Relaxed crystal structures

Ba8Ti3Nb4O24 (P3m1), relaxed in r2SCAN:
{"group": "P3m1", "cell": {"a": 5.78, "c": 19.007}, "sites": [["Ba", "1a", 0, 0, 0], ["Ba", "1a", 0, 0, 0.2274], ["Ba", "1a", 0, 0, 0.5985], ["Ba", "1b", "1/3", "2/3", 0.0988], ["Ba", "1b", "1/3", "2/3", 0.4857], ["Ba", "1b", "1/3", "2/3", 0.7122], ["Ba", "1c", "2/3", "1/3", 0.3537], ["Ba", "1c", "2/3", "1/3", 0.8611], ["Ti", "1a", 0, 0, 0.4162], ["Ti", "1c", "2/3", "1/3", 0.531], ["Ti", "1c", "2/3", "1/3", 0.6717], ["Nb", "1a", 0, 0, 0.79], ["Nb", "1b", "1/3", "2/3", 0.2929], ["Nb", "1b", "1/3", "2/3", 0.9177], ["Nb", "1c", "2/3", "1/3", 0.1583], ["O", "3d", 0.1661, 0.8339, 0.3559], ["O", "3d", 0.1647, 0.8353, 0.841], ["O", "3d", 0.4918, 0.5082, 0.9666], ["O", "3d", 0.4964, 0.5036, 0.2356], ["O", "3d", 0.5188, 0.4812, 0.5985], ["O", "3d", 0.831, 0.169, 0.1146], ["O", "3d", 0.8336, 0.1664, 0.7221], ["O", "3d", 0.8356, 0.1644, 0.4744]]}

NaNb3Te4O16 (P21/m), relaxed in r2SCAN:
{"group": "P2_1/m", "cell": {"a": 6.635, "b": 7.46, "c": 14.161, "beta": 102.9}, "sites": [["Na", "2a", 0, 0, 0], ["Nb", "2d", 0.5, 0, 0.5], ["Nb", "4f", 0.424, 0.0003, 0.2253], ["Te", "2e", 0.014, 0.25, 0.5025], ["Te", "2e", 0.0706, 0.25, 0.7883], ["Te", "2e", 0.5578, 0.25, 0.0011], ["Te", "2e", 0.9078, 0.25, 0.2253], ["O", "2e", 0.1932, 0.25, 0.9183], ["O", "2e", 0.357, 0.25, 0.1883], ["O", "2e", 0.4901, 0.25, 0.7607], ["O", "2e", 0.5787, 0.25, 0.5201], ["O", "2e", 0.8534, 0.25, 0.0793], ["O", "2e", 0.8761, 0.25, 0.3758], ["O", "4f", 0.1221, 0.5616, 0.2028], ["O", "4f", 0.2025, 0.0601, 0.4928], ["O", "4f", 0.2804, 0.5549, 0.7824], ["O", "4f", 0.3752, 0.5589, 0.0731], ["O", "4f", 0.4533, 0.0338, 0.3574]]}
